Relaxed point defects in HgSnCu2Se4 (I-42m)

Each is one defect in a periodic cell, named by the atoms that it adds and removes. Nearby atoms may have rearranged, and its site needn't be the most stable one. Unless it was free, the lattice is the bulk crystal's, which may come from another functional.

Cu in place of one Se atom (Cu13Hg6Se23Sn6, charge -3), relaxed in r2SCAN:
48
Lattice="2.9324 -8.7971 -5.7397 2.9324 8.7971 -5.7397 8.7971 -2.9324 5.7397" pbc="T T T"
Hg 6.224 0.688 -10.313
Cu 5.756 -2.954 -8.751
Cu 5.583 2.799 -8.617
Cu 8.779 -0.301 -8.498
Se 4.469 -4.5 -7.425
Se 7.164 -1.545 -7.359
Se 4.266 1.334 -7.278
Hg 2.972 -3.085 -5.764
Hg 9.024 -2.856 -5.797
Sn 5.814 -6.029 -5.676
Sn 5.803 -0.059 -5.721
Hg 8.77 2.912 -5.657
Hg 2.898 3.024 -5.648
Se 7.44 -4.336 -4.379
Se 13.096 -4.439 -4.24
Se 10.408 -1.336 -4.179
Se 4.473 4.549 -4.217
Se 4.38 -1.489 -4.071
Se 7.24 1.386 -4.103
Cu 5.044 -6.756 -3.29
Cu 8.765 -5.864 -3.069
Cu 5.938 -3.032 -3.016
Cu 5.832 3.019 -2.96
Cu 11.661 -3.023 -2.938
Cu 8.817 -0.027 -2.905
Cu 2.853 -0.051 -2.825
Se 4.506 -4.746 -1.97
Se 7.06 -7.232 -1.929
Se 10.183 -4.464 -1.658
Se 7.35 -1.555 -1.67
Se 4.379 1.527 -1.747
Se 10.22 1.532 -1.666
Se 7.442 4.33 -1.726
Se 10.494 -10.474 -1.431
Se 1.237 -1.123 -1.388
Sn 2.908 -2.881 -0.383
Sn 8.871 -8.764 -0.291
Sn 8.802 -2.969 -0.082
Hg 5.72 -0.015 -0.049
Sn 8.753 2.884 -0.011
Se 7.378 -4.344 1.581
Se 4.323 -1.588 1.582
Se 10.197 -1.538 1.559
Se 7.345 1.384 1.605
Se 10.152 -7.328 1.659
Cu 5.974 -2.828 2.902
Cu 8.755 -0.11 2.937
Cu 8.893 -5.689 3.005

Cu in place of one Se atom (Cu13Hg6Se23Sn6, charge -2, atomic moments summing to 0.8 μB), loosely relaxed in r2SCAN:
48
Lattice="2.9324 -8.7971 -5.7397 2.9324 8.7971 -5.7397 8.7971 -2.9324 5.7397" pbc="T T T"
Hg 6.219 0.719 -10.418
Cu 5.743 -2.967 -8.734
Cu 5.569 2.826 -8.625
Cu 8.815 -0.297 -8.518
Se 4.478 -4.514 -7.399
Se 7.174 -1.514 -7.385
Se 4.282 1.34 -7.303
Hg 2.976 -3.043 -5.79
Hg 9.003 -2.858 -5.83
Sn 5.816 -0.041 -5.738
Hg 8.76 2.938 -5.687
Sn 5.825 -5.98 -5.618
Se 7.449 -4.309 -4.352
Se 13.131 -4.432 -4.236
Se 10.382 -1.357 -4.171
Se 4.444 4.483 -4.157
Se 4.389 -1.461 -4.103
Se 7.252 1.392 -4.108
Cu 4.993 -6.776 -3.264
Cu 8.78 -5.856 -3.076
Cu 5.928 -3.001 -3.029
Cu 11.669 -3.034 -2.952
Cu 8.81 -0.031 -2.897
Cu 5.834 2.963 -2.915
Cu 2.872 -0.067 -2.813
Se 4.477 -4.678 -1.973
Se 7.105 -7.237 -1.938
Se 10.188 -4.448 -1.666
Se 7.353 -1.554 -1.67
Se 4.338 1.527 -1.683
Se 10.22 1.514 -1.659
Se 7.447 4.325 -1.719
Se 10.404 -10.396 -1.456
Se 1.32 -1.258 -1.408
Sn 2.902 -2.968 -0.268
Sn 8.806 -8.75 -0.238
Sn 8.806 -2.963 -0.077
Hg 5.777 -0.003 -0.068
Sn 8.779 2.898 -0.009
Hg 11.666 0.05 0.085
Se 10.158 -7.322 1.618
Se 7.381 -4.35 1.579
Se 4.346 -1.586 1.555
Se 10.194 -1.559 1.594
Se 7.366 1.408 1.595
Cu 5.956 -2.843 2.878
Cu 8.758 -0.091 2.935
Cu 8.866 -5.733 2.984

Cu in place of one Sn atom (Cu13Hg6Se24Sn5, charge -3), loosely relaxed in r2SCAN:
48
Lattice="2.9324 -8.7971 -5.7397 2.9324 8.7971 -5.7397 8.7971 -2.9324 5.7397" pbc="T T T"
Hg 5.871 -0.034 -11.438
Cu 5.907 -2.884 -8.554
Cu 8.769 -0.026 -8.552
Cu 5.822 2.908 -8.563
Se 4.435 -4.425 -7.362
Se 7.174 -1.298 -7.315
Se 4.587 1.3 -7.302
Hg 8.669 -2.781 -5.871
Hg 3.106 2.809 -5.883
Sn 5.861 -5.864 -5.748
Cu 5.86 -0.034 -5.73
Sn 11.701 0.005 -5.726
Sn 5.871 5.825 -5.74
Hg 3.047 -2.811 -5.601
Hg 8.617 2.796 -5.606
Se 4.556 -1.315 -4.176
Se 7.142 1.281 -4.18
Se 4.442 -7.272 -4.092
Se 7.288 -4.428 -4.129
Se 13.13 -4.44 -4.065
Se 10.291 -1.438 -4.115
Se 4.418 4.448 -4.112
Cu 8.79 -5.844 -2.877
Cu 5.826 -2.892 -2.922
Cu 2.973 -0.036 -2.945
Cu 8.744 0.034 -2.937
Cu 5.902 2.894 -2.942
Cu 11.722 2.915 -2.86
Cu 8.798 5.846 -2.868
Cu 11.77 -2.865 -2.799
Se 4.343 1.514 -1.653
Se 10.219 -10.219 -1.612
Se 7.372 -7.359 -1.618
Se 4.373 -4.359 -1.627
Se 10.231 -4.353 -1.619
Se 1.522 -1.512 -1.623
Se 7.39 -1.535 -1.644
Se 10.21 1.469 -1.615
Se 7.348 4.341 -1.617
Sn 8.809 -2.942 0.008
Hg 5.86 -0.019 -0.033
Sn 8.822 2.945 -0.029
Se 10.224 -7.374 1.61
Se 7.364 -4.379 1.604
Se 4.352 -1.506 1.627
Se 10.233 -1.493 1.612
Se 7.368 1.524 1.602
Cu 8.807 0.009 2.857

Cu in place of one Sn atom (Cu13Hg6Se24Sn5, charge -2, atomic moments summing to 0.9 μB), loosely relaxed in r2SCAN:
48
Lattice="2.9324 -8.7971 -5.7397 2.9324 8.7971 -5.7397 8.7971 -2.9324 5.7397" pbc="T T T"
Hg 5.869 -0.021 -11.442
Cu 5.91 -2.897 -8.57
Cu 8.768 -0.025 -8.57
Cu 5.821 2.908 -8.564
Se 4.434 -4.424 -7.359
Se 7.163 -1.288 -7.336
Se 4.589 1.292 -7.317
Hg 8.667 -2.781 -5.866
Hg 3.087 2.803 -5.864
Sn 5.868 -5.855 -5.756
Cu 5.864 -0.027 -5.74
Sn 11.712 0.007 -5.73
Sn 5.868 5.842 -5.737
Hg 3.046 -2.817 -5.606
Hg 8.636 2.799 -5.621
Se 4.553 -1.313 -4.185
Se 7.162 1.288 -4.179
Se 4.45 -7.259 -4.107
Se 7.285 -4.414 -4.135
Se 13.127 -4.447 -4.084
Se 10.29 -1.432 -4.115
Se 4.427 4.441 -4.115
Cu 8.787 -5.836 -2.883
Cu 5.817 -2.896 -2.917
Cu 2.973 -0.044 -2.929
Cu 8.754 0.029 -2.919
Cu 5.908 2.895 -2.937
Cu 11.718 2.909 -2.856
Cu 8.802 5.836 -2.866
Cu 11.763 -2.872 -2.806
Se 10.219 -10.219 -1.614
Se 7.374 -7.357 -1.618
Se 4.368 -4.354 -1.617
Se 10.23 -4.357 -1.611
Se 1.514 -1.513 -1.619
Se 7.381 -1.534 -1.637
Se 4.347 1.512 -1.649
Se 10.215 1.469 -1.606
Se 7.342 4.347 -1.614
Sn 8.806 -2.942 0.01
Hg 5.853 -0.018 -0.025
Sn 8.805 2.936 -0.018
Se 10.227 -7.373 1.62
Se 7.366 -4.381 1.608
Se 4.355 -1.509 1.639
Se 10.238 -1.502 1.615
Se 7.364 1.518 1.61
Cu 8.812 0.006 2.859

Hg in place of one Se atom (Cu12Hg7Se23Sn6, charge +2), loosely relaxed in r2SCAN:
48
Lattice="2.9324 -8.7971 -5.7397 2.9324 8.7971 -5.7397 8.7971 -2.9324 5.7397" pbc="T T T"
Cu 5.859 -2.929 -8.655
Cu 9.016 -0.239 -8.29
Cu 5.607 3.133 -8.301
Se 4.473 -4.445 -7.416
Se 7.231 -1.416 -7.363
Se 4.393 1.382 -7.354
Sn 5.846 -5.898 -5.772
Hg 2.998 -2.91 -5.824
Hg 8.861 -2.911 -5.78
Sn 5.863 0.031 -5.694
Hg 8.809 2.935 -5.696
Sn 5.88 5.869 -5.704
Se 7.289 -4.421 -4.194
Se 13.132 -4.447 -4.091
Se 4.449 -1.432 -4.121
Se 10.319 -1.406 -4.115
Se 7.311 1.432 -4.076
Se 4.442 4.437 -4.111
Hg 4.298 -7.435 -3.81
Cu 8.766 -5.835 -2.98
Cu 5.896 -2.966 -2.938
Cu 11.674 -2.964 -2.88
Cu 2.968 0.008 -2.909
Cu 8.817 -0.013 -2.861
Cu 5.891 2.949 -2.886
Se 10.244 -10.158 -1.666
Se 7.381 -1.536 -1.655
Se 4.363 1.524 -1.674
Se 10.24 1.525 -1.655
Se 7.404 4.372 -1.653
Se 7.407 -7.329 -1.611
Se 10.192 -4.389 -1.646
Se 4.388 -4.342 -1.614
Se 1.571 -1.503 -1.641
Hg 11.529 5.673 -0.207
Hg 5.904 0.03 -0.102
Sn 8.822 -8.783 0.018
Sn 8.814 -2.933 -0.023
Hg 11.667 0.028 0.021
Sn 8.786 2.904 -0.029
Se 10.267 -7.324 1.593
Se 7.395 -4.333 1.626
Se 4.396 -1.467 1.605
Se 10.229 -1.517 1.626
Se 7.359 1.512 1.603
Cu 8.83 0.043 2.81
Cu 8.834 -5.838 2.855
Cu 5.891 -2.899 2.851

Hg in place of one Se atom (Cu12Hg7Se23Sn6, charge -2), loosely relaxed in r2SCAN:
48
Lattice="2.9324 -8.7971 -5.7397 2.9324 8.7971 -5.7397 8.7971 -2.9324 5.7397" pbc="T T T"
Cu 5.825 -2.812 -8.777
Cu 9.052 -0.431 -8.246
Cu 5.45 3.158 -8.237
Se 4.479 -4.382 -7.558
Se 7.283 -1.594 -7.258
Se 4.293 1.349 -7.269
Hg 3.023 -3.023 -5.863
Sn 5.561 -6.137 -5.824
Sn 5.899 -0.026 -5.734
Hg 3.343 -8.343 -5.536
Hg 8.852 -3.12 -5.546
Se 13.202 -4.293 -4.286
Se 7.185 -4.581 -4.228
Se 4.439 -1.46 -4.169
Se 4.469 4.534 -4.155
Se 10.333 -1.413 -4.115
Se 7.313 1.424 -4.109
Hg 4.461 -7.3 -3.152
Cu 8.734 -5.916 -2.969
Cu 5.871 -3.013 -2.978
Cu 11.694 -3.029 -2.932
Cu 2.956 -0.018 -2.937
Cu 8.804 -0.025 -2.868
Cu 5.918 3.034 -2.935
Se 4.372 1.576 -1.81
Se 10.296 -10.223 -1.671
Se 10.177 -4.442 -1.678
Se 7.346 -1.571 -1.69
Se 1.48 -1.422 -1.656
Se 10.212 1.527 -1.652
Se 7.424 4.408 -1.667
Se 7.413 -7.446 -1.607
Se 4.353 -4.37 -1.631
Hg 5.817 0.102 -0.189
Sn 8.805 -2.957 -0.077
Sn 2.935 -2.837 -0.087
Sn 8.913 -8.842 -0.004
Hg 5.88 -5.922 -0.047
Sn 8.813 2.978 0.002
Hg 11.677 0.096 0.078
Se 7.326 1.49 1.531
Se 10.219 -7.262 1.635
Se 7.356 -4.338 1.56
Se 4.434 -1.487 1.554
Se 10.183 -1.526 1.589
Cu 5.929 -2.881 2.844
Cu 8.773 0.049 2.815
Cu 8.77 -5.771 2.89

Hg in place of one Se atom (Cu12Hg7Se23Sn6, charge -4), loosely relaxed in r2SCAN:
48
Lattice="2.9324 -8.7971 -5.7397 2.9324 8.7971 -5.7397 8.7971 -2.9324 5.7397" pbc="T T T"
Cu 5.772 -2.942 -8.794
Hg 7.231 1.339 -8.742
Cu 9.124 -0.504 -8.3
Cu 5.413 3.271 -8.302
Se 4.446 -4.453 -7.483
Se 7.465 -1.908 -7.433
Se 4.054 1.55 -7.408
Sn 6.201 0.232 -6.125
Hg 3.187 -2.822 -5.825
Sn 5.52 -6.182 -5.701
Hg 8.712 2.812 -5.707
Hg 3.357 -8.406 -5.507
Hg 8.743 -3.098 -5.479
Se 4.632 -1.266 -4.324
Se 13.162 -4.352 -4.229
Se 4.447 4.448 -4.198
Se 7.159 -4.601 -4.144
Se 10.244 -1.39 -4.139
Se 7.332 1.502 -3.91
Cu 11.649 -2.999 -2.967
Cu 5.856 -2.899 -3.047
Cu 3.079 -0.026 -2.972
Cu 8.731 -5.942 -2.933
Cu 8.843 0.044 -2.788
Cu 5.896 3.079 -2.834
Se 10.248 -10.254 -1.652
Se 4.385 -4.354 -1.685
Se 10.173 -4.436 -1.686
Se 7.39 -1.557 -1.689
Se 1.557 -1.438 -1.704
Se 4.347 1.612 -1.74
Se 7.369 -7.466 -1.624
Se 10.285 1.556 -1.573
Se 7.406 4.454 -1.58
Hg 5.844 0.103 -0.209
Sn 8.798 -2.979 -0.054
Sn 2.908 -2.921 -0.118
Sn 8.872 -8.841 0.002
Sn 8.82 2.99 -0.022
Hg 11.617 -0.036 0.151
Se 10.245 -7.175 1.509
Se 4.471 -1.538 1.455
Se 7.329 1.503 1.525
Se 7.349 -4.371 1.576
Se 10.128 -1.578 1.684
Cu 5.896 -2.914 2.841
Cu 8.806 -5.792 2.892
Cu 8.709 0.055 2.864

Hg in place of one Se atom (Cu12Hg7Se23Sn6, charge +1, atomic moments summing to 0.8 μB), loosely relaxed in r2SCAN:
48
Lattice="2.9324 -8.7971 -5.7397 2.9324 8.7971 -5.7397 8.7971 -2.9324 5.7397" pbc="T T T"
Cu 5.864 -2.924 -8.669
Cu 9.017 -0.257 -8.304
Cu 5.588 3.133 -8.288
Se 4.503 -4.451 -7.423
Se 7.249 -1.446 -7.34
Se 4.372 1.379 -7.325
Hg 3.036 -2.934 -5.855
Sn 5.803 -5.953 -5.698
Hg 8.845 -2.959 -5.738
Sn 5.876 0.02 -5.701
Hg 8.808 2.926 -5.713
Se 7.302 -4.419 -4.175
Se 13.096 -4.471 -4.094
Se 4.448 -1.43 -4.126
Se 10.315 -1.395 -4.124
Se 7.315 1.434 -4.087
Se 4.45 4.458 -4.122
Hg 4.166 -7.552 -3.774
Cu 8.785 -5.834 -2.965
Cu 5.9 -2.95 -2.933
Cu 11.67 -2.945 -2.898
Cu 2.999 0.038 -2.912
Cu 8.822 0 -2.857
Cu 5.901 2.976 -2.906
Se 10.257 -10.153 -1.663
Se 1.581 -1.475 -1.652
Se 7.385 -1.527 -1.653
Se 10.25 1.538 -1.652
Se 4.379 1.569 -1.687
Se 7.418 4.384 -1.658
Se 7.41 -7.339 -1.631
Se 10.205 -4.382 -1.639
Se 4.391 -4.343 -1.632
Hg 11.548 5.689 -0.153
Hg 5.866 0.055 -0.127
Sn 8.825 -8.785 0.013
Sn 2.947 -2.925 0.008
Sn 8.819 -2.928 -0.028
Hg 11.671 0.032 0.036
Sn 8.773 2.902 -0.032
Se 10.271 -7.321 1.59
Se 7.392 -4.331 1.613
Se 4.397 -1.477 1.586
Se 10.223 -1.513 1.632
Se 7.348 1.501 1.592
Cu 5.904 -2.884 2.847
Cu 8.832 0.06 2.814
Cu 8.846 -5.82 2.853

Hg in place of one Se atom (Cu12Hg7Se23Sn6, charge -1, atomic moments summing to 0.7 μB), relaxed in r2SCAN:
48
Lattice="2.9324 -8.7971 -5.7397 2.9324 8.7971 -5.7397 8.7971 -2.9324 5.7397" pbc="T T T"
Cu 5.864 -2.816 -8.765
Cu 9.059 -0.373 -8.21
Cu 5.492 3.146 -8.216
Se 4.508 -4.374 -7.544
Se 4.298 1.353 -7.254
Se 7.296 -1.578 -7.243
Hg 3.043 -3 -5.88
Sn 5.563 -6.139 -5.829
Hg 3.205 -8.495 -5.735
Sn 5.895 -0.026 -5.719
Sn 11.787 -0.034 -5.712
Hg 8.817 2.889 -5.745
Hg 8.801 -3.162 -5.566
Se 13.195 -4.325 -4.253
Se 7.138 -4.592 -4.2
Se 4.44 -1.458 -4.157
Se 10.297 -1.434 -4.117
Se 7.313 1.426 -4.104
Se 4.478 4.518 -4.142
Hg 4.272 -7.492 -3.299
Cu 8.743 -5.872 -2.974
Cu 2.977 0.03 -2.961
Cu 5.877 -2.986 -2.946
Cu 11.7 -2.996 -2.936
Cu 8.803 -0.021 -2.863
Cu 5.926 3.026 -2.926
Se 4.386 1.584 -1.786
Se 10.266 -10.145 -1.686
Se 10.189 -4.42 -1.676
Se 7.349 -1.552 -1.67
Se 1.557 -1.461 -1.68
Se 10.228 1.528 -1.656
Se 7.43 4.416 -1.663
Se 7.428 -7.401 -1.603
Se 4.367 -4.363 -1.617
Hg 5.83 0.118 -0.169
Sn 8.811 -2.946 -0.069
Sn 2.963 -2.866 -0.036
Sn 8.822 2.976 -0.025
Hg 11.669 0.085 0.084
Se 7.34 1.529 1.531
Se 10.256 -7.308 1.614
Se 7.381 -4.333 1.589
Se 4.427 -1.458 1.575
Se 10.175 -1.51 1.605
Cu 5.928 -2.869 2.845
Cu 8.802 0.099 2.8
Cu 8.816 -5.808 2.861

Hg in place of one Sn atom (Cu12Hg7Se24Sn5, charge -2), loosely relaxed in r2SCAN:
48
Lattice="2.9324 -8.7971 -5.7397 2.9324 8.7971 -5.7397 8.7971 -2.9324 5.7397" pbc="T T T"
Hg 5.845 -0.016 -11.43
Cu 5.87 -2.958 -8.629
Se 7.297 -1.434 -7.491
Se 4.43 1.423 -7.479
Se 4.424 -4.43 -7.366
Sn 5.858 -5.852 -5.753
Hg 8.672 -2.808 -5.812
Hg 3.072 2.819 -5.808
Hg 3.011 -2.841 -5.661
Hg 5.87 -0.015 -5.735
Sn 11.697 0.011 -5.746
Sn 5.871 5.828 -5.741
Hg 8.689 2.824 -5.638
Se 4.442 -7.263 -4.113
Se 13.124 -4.461 -4.087
Se 7.291 -4.433 -4.126
Se 10.269 -1.421 -4.143
Se 4.445 4.415 -4.119
Se 4.421 -1.456 -4.006
Se 7.303 1.422 -3.999
Cu 5.887 -8.798 -2.899
Cu 8.793 -5.851 -2.884
Cu 2.9 -5.838 -2.905
Cu 11.701 -2.915 -2.894
Cu 2.918 -0.01 -2.86
Cu 11.724 2.932 -2.864
Cu 5.855 -2.969 -2.843
Cu 8.828 0.012 -2.846
Cu 5.899 2.953 -2.846
Se 10.217 -10.211 -1.617
Se 7.362 -7.356 -1.637
Se 4.354 -4.402 -1.602
Se 10.224 -4.359 -1.631
Se 1.49 -1.517 -1.587
Se 7.406 -1.544 -1.641
Se 4.345 1.523 -1.637
Se 10.252 1.497 -1.577
Se 7.373 4.391 -1.584
Sn 8.818 -2.945 0.009
Hg 5.874 -0.022 -0.049
Sn 8.804 2.938 -0.027
Se 10.194 -7.347 1.581
Se 7.377 -4.361 1.612
Se 4.383 -1.517 1.597
Se 10.228 -1.495 1.633
Se 7.358 1.519 1.599
Cu 5.879 -2.941 2.866
Cu 8.793 0.015 2.856

Hg in place of one Sn atom (Cu12Hg7Se24Sn5, charge -1, atomic moments summing to 0.9 μB), loosely relaxed in r2SCAN:
48
Lattice="2.9324 -8.7971 -5.7397 2.9324 8.7971 -5.7397 8.7971 -2.9324 5.7397" pbc="T T T"
Hg 5.844 -0.006 -11.437
Cu 5.88 -2.955 -8.638
Se 7.293 -1.426 -7.495
Se 4.431 1.423 -7.478
Se 4.43 -4.429 -7.371
Sn 5.861 -5.847 -5.754
Hg 8.673 -2.818 -5.823
Hg 3.053 2.82 -5.807
Hg 3.012 -2.842 -5.673
Hg 5.864 -0.018 -5.726
Hg 8.701 2.826 -5.653
Sn 5.87 5.839 -5.735
Se 4.444 -7.258 -4.118
Se 13.126 -4.456 -4.097
Se 7.287 -4.42 -4.125
Se 10.264 -1.42 -4.147
Se 4.449 4.404 -4.118
Se 4.416 -1.459 -4.009
Se 7.315 1.423 -4.005
Cu 5.884 -8.8 -2.904
Cu 2.89 -5.843 -2.907
Cu 8.79 -5.844 -2.887
Cu 11.704 -2.907 -2.894
Cu 11.722 2.925 -2.862
Cu 5.842 -2.973 -2.832
Cu 2.914 -0.023 -2.845
Cu 8.832 0.013 -2.839
Cu 5.914 2.95 -2.842
Se 10.218 -10.21 -1.619
Se 7.365 -7.354 -1.638
Se 4.347 -4.404 -1.598
Se 10.225 -4.355 -1.631
Se 1.483 -1.521 -1.58
Se 7.402 -1.542 -1.638
Se 4.345 1.523 -1.64
Se 10.249 1.5 -1.577
Se 7.379 4.391 -1.586
Sn 8.773 -8.785 -0.011
Sn 8.819 -2.943 0.015
Hg 5.87 -0.021 -0.049
Sn 8.792 2.929 -0.013
Se 10.2 -7.343 1.583
Se 7.38 -4.364 1.615
Se 4.387 -1.513 1.606
Se 10.236 -1.5 1.637
Se 7.352 1.513 1.604
Cu 5.881 -2.946 2.864
Cu 8.797 0.013 2.855

Sn in place of one Se atom (Cu12Hg6Se23Sn7, charge -2), loosely relaxed in r2SCAN:
48
Lattice="2.9324 -8.7971 -5.7397 2.9324 8.7971 -5.7397 8.7971 -2.9324 5.7397" pbc="T T T"
Cu 5.843 -2.892 -8.728
Cu 8.916 -0.225 -8.524
Cu 5.645 3.013 -8.509
Se 4.489 -4.405 -7.437
Se 7.282 -1.527 -7.328
Se 4.327 1.396 -7.301
Hg 2.989 -3.013 -5.758
Sn 5.879 -0.019 -5.763
Hg 3.25 -8.641 -5.652
Sn 5.753 -5.961 -5.71
Hg 8.868 -2.951 -5.666
Se 7.315 -4.435 -4.19
Se 13.129 -4.412 -4.208
Se 4.471 4.505 -4.167
Se 4.446 -1.411 -4.133
Se 10.36 -1.385 -4.122
Se 7.309 1.427 -4.147
Sn 4.433 -7.305 -3.701
Cu 8.753 -5.867 -2.897
Cu 5.869 -2.979 -2.931
Cu 11.707 -2.986 -2.898
Cu 2.94 0.025 -2.884
Cu 8.793 -0.016 -2.89
Cu 5.904 2.989 -2.939
Cu 11.64 2.957 -2.819
Se 7.359 -7.438 -1.667
Se 4.282 -4.356 -1.673
Se 1.522 -1.528 -1.711
Se 7.348 -1.528 -1.652
Se 4.375 1.577 -1.717
Se 10.26 -10.221 -1.616
Se 10.201 -4.396 -1.624
Se 10.177 1.5 -1.606
Se 7.398 4.362 -1.645
Hg 5.847 -5.875 -0.122
Hg 5.78 0.058 -0.063
Sn 8.882 -8.752 -0.019
Sn 8.791 -2.936 -0.036
Sn 2.995 -2.83 -0.029
Sn 8.768 2.934 0.022
Hg 11.684 0.023 0.082
Se 7.355 -4.386 1.547
Se 7.33 1.496 1.612
Se 10.184 -7.269 1.679
Se 4.502 -1.543 1.676
Se 10.158 -1.523 1.652
Cu 5.985 -2.987 2.925
Cu 8.784 0.043 2.896

Sn in place of one Se atom (Cu12Hg6Se23Sn7, charge -1, atomic moments summing to 0.7 μB), loosely relaxed in r2SCAN:
48
Lattice="2.9324 -8.7971 -5.7397 2.9324 8.7971 -5.7397 8.7971 -2.9324 5.7397" pbc="T T T"
Cu 5.827 -2.898 -8.711
Cu 8.942 -0.253 -8.42
Cu 5.614 3.042 -8.396
Se 4.484 -4.425 -7.434
Se 7.267 -1.532 -7.317
Se 4.32 1.366 -7.289
Hg 3.011 -2.964 -5.799
Hg 3.201 -8.604 -5.652
Sn 5.778 -5.95 -5.728
Hg 8.888 -2.984 -5.674
Sn 5.881 -0.021 -5.741
Se 7.31 -4.432 -4.192
Se 13.129 -4.427 -4.213
Se 4.441 -1.418 -4.119
Se 10.344 -1.385 -4.118
Se 7.307 1.426 -4.128
Se 4.463 4.497 -4.149
Sn 4.421 -7.316 -3.684
Cu 8.753 -5.865 -2.916
Cu 5.881 -2.968 -2.934
Cu 11.707 -2.994 -2.923
Cu 2.933 0.018 -2.892
Cu 8.792 -0.012 -2.875
Cu 11.673 2.946 -2.869
Cu 5.898 2.983 -2.927
Se 10.249 -10.229 -1.658
Se 1.501 -1.517 -1.7
Se 7.355 -1.53 -1.65
Se 4.36 1.575 -1.719
Se 7.401 4.36 -1.659
Se 7.412 -7.429 -1.617
Se 10.2 -4.394 -1.642
Se 4.333 -4.341 -1.633
Se 10.195 1.507 -1.623
Hg 5.873 -5.888 -0.059
Hg 5.826 0.087 -0.1
Sn 8.893 -8.811 -0.01
Sn 2.941 -2.861 -0.043
Sn 8.801 -2.938 -0.039
Sn 8.771 2.929 0.002
Hg 11.672 0.046 0.075
Se 10.22 -7.304 1.629
Se 7.361 -4.352 1.579
Se 4.434 -1.514 1.593
Se 10.176 -1.516 1.634
Se 7.333 1.497 1.601
Cu 5.913 -2.936 2.872
Cu 8.789 0.038 2.875

Sn in place of one Cu atom (Cu11Hg6Se24Sn7, charge +3), relaxed in r2SCAN:
48
Lattice="2.9324 -8.7971 -5.7397 2.9324 8.7971 -5.7397 8.7971 -2.9324 5.7397" pbc="T T T"
Cu 5.866 -2.953 -8.611
Sn 5.863 2.922 -8.602
Cu 8.826 -0.053 -8.54
Se 4.426 -4.472 -7.411
Se 7.291 -1.463 -7.365
Se 4.305 1.333 -7.232
Hg 3.111 -2.788 -5.877
Sn 5.953 -5.773 -5.808
Sn 11.66 -0.119 -5.817
Hg 8.832 -2.973 -5.739
Sn 5.973 -0.066 -5.675
Sn 5.786 5.937 -5.668
Hg 8.965 2.749 -5.574
Se 4.52 -7.409 -4.25
Se 13.132 -4.474 -4.082
Se 7.306 -4.433 -4.089
Se 4.432 -1.387 -4.086
Se 10.266 -1.411 -4.1
Se 7.263 1.452 -4.053
Se 4.455 4.432 -4.07
Cu 8.816 -5.87 -2.905
Cu 11.666 -2.954 -2.915
Cu 5.908 -2.887 -2.931
Cu 2.931 0.031 -2.874
Cu 8.774 0.01 -2.867
Cu 5.848 2.933 -2.802
Cu 11.705 2.981 -2.81
Se 10.237 -10.214 -1.695
Se 7.402 -7.368 -1.655
Se 1.528 -1.491 -1.652
Se 10.201 -4.368 -1.643
Se 7.363 -1.499 -1.629
Se 4.353 1.489 -1.617
Se 10.189 1.528 -1.647
Se 7.384 4.367 -1.644
Se 4.483 -4.271 -1.504
Hg 11.516 5.7 -0.125
Sn 8.791 -2.926 -0.029
Hg 5.889 0.005 0.02
Sn 8.763 2.938 -0.006
Hg 11.542 0.195 0.151
Se 10.132 -7.269 1.494
Se 7.388 -4.331 1.631
Se 4.365 -1.495 1.634
Se 10.222 -1.542 1.623
Se 7.383 1.506 1.626
Cu 8.817 -0.022 2.8
Cu 5.866 -2.926 2.855

Sn in place of one Cu atom (Cu11Hg6Se24Sn7, charge +2, atomic moments summing to 0.7 μB), loosely relaxed in r2SCAN:
48
Lattice="2.9324 -8.7971 -5.7397 2.9324 8.7971 -5.7397 8.7971 -2.9324 5.7397" pbc="T T T"
Cu 5.865 -2.943 -8.616
Cu 8.81 -0.056 -8.551
Sn 5.846 2.92 -8.616
Se 4.438 -4.466 -7.402
Se 7.275 -1.449 -7.362
Se 4.236 1.26 -7.167
Hg 3.069 -2.816 -5.86
Sn 5.955 -5.821 -5.827
Sn 11.651 -0.058 -5.824
Hg 8.816 -2.957 -5.731
Sn 5.925 -0.072 -5.669
Sn 5.828 5.931 -5.671
Hg 8.928 2.803 -5.598
Se 4.585 -7.476 -4.324
Se 13.143 -4.461 -4.096
Se 7.292 -4.449 -4.098
Se 4.435 -1.438 -4.067
Se 10.29 -1.405 -4.107
Se 7.276 1.435 -4.074
Se 4.46 4.444 -4.079
Cu 8.8 -5.881 -2.898
Cu 11.664 -2.978 -2.919
Cu 5.949 -2.879 -2.899
Cu 2.942 0.013 -2.873
Cu 8.799 0.023 -2.879
Cu 5.878 2.944 -2.843
Cu 11.688 2.981 -2.803
Se 10.214 -10.197 -1.671
Se 7.348 -7.362 -1.669
Se 1.537 -1.516 -1.654
Se 4.39 1.492 -1.657
Se 10.177 -4.378 -1.648
Se 7.409 -1.476 -1.618
Se 10.205 1.521 -1.624
Se 7.384 4.37 -1.639
Se 4.541 -4.22 -1.452
Hg 11.565 5.741 -0.122
Sn 8.804 -2.93 -0.008
Hg 5.874 -0.014 0.01
Sn 8.763 2.933 0
Hg 11.59 0.144 0.137
Se 10.049 -7.184 1.432
Se 7.378 -4.32 1.648
Se 7.369 1.502 1.628
Se 4.376 -1.493 1.655
Se 10.213 -1.533 1.655
Cu 8.802 -0.002 2.829
Cu 5.864 -2.924 2.862
